Relaxed point defects in Be3TePo2 (Cmc21)

Each is one defect in a periodic cell, named by the atoms that it adds and removes. Nearby atoms may have rearranged, and its site needn't be the most stable one. Unless it was free, the lattice is the bulk crystal's, which may come from another functional.

One interstitial H atom (Be24HPo16Te8, charge +1), loosely relaxed in r2SCAN:
49
Lattice="0 7.0761 -6.7403 0 7.0761 6.7403 12.2532 0 0" pbc="T T T"
Po 2.029 5.884 -4.256
Po 8.103 9.466 -4.258
Te 6.136 5.899 -4.249
Po 10.221 5.896 -4.243
Te 12.155 9.479 -4.241
H 2.597 9.254 -4.024
Be 8.13 4.746 -3.41
Be 4.146 4.758 -3.423
Be 10.207 8.257 -3.383
Be 12.245 4.658 -3.327
Be 6.2 8.092 -3.258
Be 1.715 8.15 -3.31
Po 2.037 1.214 -0.858
Te 6.152 1.175 -0.902
Po 10.229 1.2 -0.874
Te 0 4.717 -0.862
Po 8.167 4.744 -0.874
Po 4.107 4.774 -0.897
Po 10.217 8.28 -0.861
Te 0.001 11.797 -0.858
Po 4.103 11.83 -0.87
Po 8.165 11.822 -0.871
Po 2.015 8.277 -0.847
Te 6.137 8.253 -0.842
Be 4.173 2.37 -0.179
Be 8.123 2.352 -0.073
Be 4.145 9.433 -0.062
Be 1.987 12.97 -0.057
Be 12.244 2.441 0.021
Be 1.987 5.872 -0.04
Be 10.27 5.884 -0.038
Be 6.147 5.974 0.029
Be 8.127 9.437 -0.038
Be 12.239 9.527 0.047
Be 10.269 12.967 -0.041
Be 6.143 13.058 0.02
Po 4.397 2.523 2.396
Po 2.028 5.891 2.499
Po 10.231 5.905 2.499
Te 6.164 5.979 2.495
Po 4.092 9.446 2.48
Po 8.176 9.449 2.493
Te 0.001 9.462 2.511
Be 8.124 4.789 3.343
Be 1.992 8.302 3.326
Be 10.269 8.295 3.331
Be 12.244 4.673 3.426
Be 4.178 4.9 3.356
Be 6.143 8.249 3.377

One interstitial H atom (Be24HPo16Te8, charge -1), loosely relaxed in r2SCAN:
49
Lattice="0 7.0761 -6.7403 0 7.0761 6.7403 12.2532 0 0" pbc="T T T"
Te 0.151 9.396 -4.333
Po 8.142 9.491 -4.263
Po 2.055 5.878 -4.239
Te 6.166 5.917 -4.242
Po 10.236 5.931 -4.194
Po 4.151 9.438 -4.242
Be 8.188 4.74 -3.451
Be 12.222 4.65 -3.361
Be 4.176 4.76 -3.424
Be 2.071 8.261 -3.398
Be 6.172 8.193 -3.342
Be 10.349 9.225 -3.097
H 10.384 10.549 -2.557
Po 2.082 1.181 -0.894
Te 6.162 1.17 -0.871
Po 10.264 1.155 -0.856
Te 0.047 4.716 -0.881
Po 4.135 4.729 -0.881
Po 8.178 4.721 -0.895
Te 6.17 8.248 -0.875
Po 2.061 8.271 -0.864
Po 4.138 11.81 -0.896
Po 8.163 11.808 -0.884
Po 10.273 8.249 -0.795
Te 0.028 11.764 -0.778
Be 8.165 2.336 -0.06
Be 10.296 5.826 -0.058
Be 4.177 9.419 -0.056
Be 4.176 2.334 -0.043
Be 0.044 2.431 -0.028
Be 2.051 5.891 0.012
Be 6.155 5.97 0.019
Be 8.159 9.415 -0.021
Be 2.041 12.949 -0.046
Be 6.157 13.043 0.032
Be 0.029 9.498 0.117
Be 10.28 12.887 0.063
Po 1.993 5.89 2.511
Po 10.191 5.905 2.478
Te 6.087 5.958 2.481
Po 8.181 9.419 2.514
Po 4.149 9.462 2.484
Te 0.054 9.428 2.553
Be 4.099 4.803 3.279
Be 8.047 4.813 3.286
Be 2.073 8.245 3.288
Be 10.302 8.281 3.349
Be 6.147 8.209 3.395
Be 11.54 4.169 3.703

One interstitial H atom (Be24HPo16Te8, atomic moments summing to 0.6 μB), loosely relaxed in r2SCAN:
49
Lattice="0 7.0761 -6.7403 0 7.0761 6.7403 12.2532 0 0" pbc="T T T"
Po 2.023 5.418 -4.415
Po 4.081 9.474 -4.252
Te 6.09 5.927 -4.243
Po 10.225 5.913 -4.245
Po 8.105 9.427 -4.239
Te 12.152 9.559 -4.248
H 1.822 7.356 -3.706
Be 4.185 4.668 -3.401
Be 8.097 4.784 -3.425
Be 10.231 8.311 -3.412
Be 12.173 4.568 -3.341
Be 6.075 8.201 -3.329
Be 1.918 8.664 -3.295
Te 6.09 1.186 -0.86
Po 10.187 1.212 -0.867
Po 8.122 4.734 -0.885
Te 12.217 4.732 -0.89
Po 4.066 4.753 -0.879
Te 6.089 8.256 -0.864
Po 10.194 8.281 -0.878
Po 4.102 11.812 -0.916
Po 8.121 11.815 -0.875
Te 12.176 11.791 -0.911
Po 1.981 1.178 -0.833
Po 1.987 8.347 -0.815
Be 1.95 5.917 -0.078
Be 10.221 5.89 -0.058
Be 1.955 12.885 -0.138
Be 8.08 2.346 -0.038
Be 4.092 2.353 -0.047
Be 12.216 2.464 0.032
Be 6.107 5.981 0.022
Be 4.119 9.437 -0.018
Be 8.083 9.421 -0.049
Be 10.225 12.973 -0.045
Be 6.1 13.063 0.028
Be 12.197 9.535 0.06
Po 1.993 5.912 2.48
Te 6.113 5.923 2.488
Po 10.146 5.923 2.481
Po 4.116 9.363 2.521
Te 12.158 9.384 2.523
Po 8.108 9.47 2.493
Be 8.076 4.738 3.322
Be 4.132 4.773 3.289
Be 1.947 8.283 3.348
Be 10.167 8.28 3.338
Be 12.167 4.726 3.369
Be 6.14 8.17 3.417
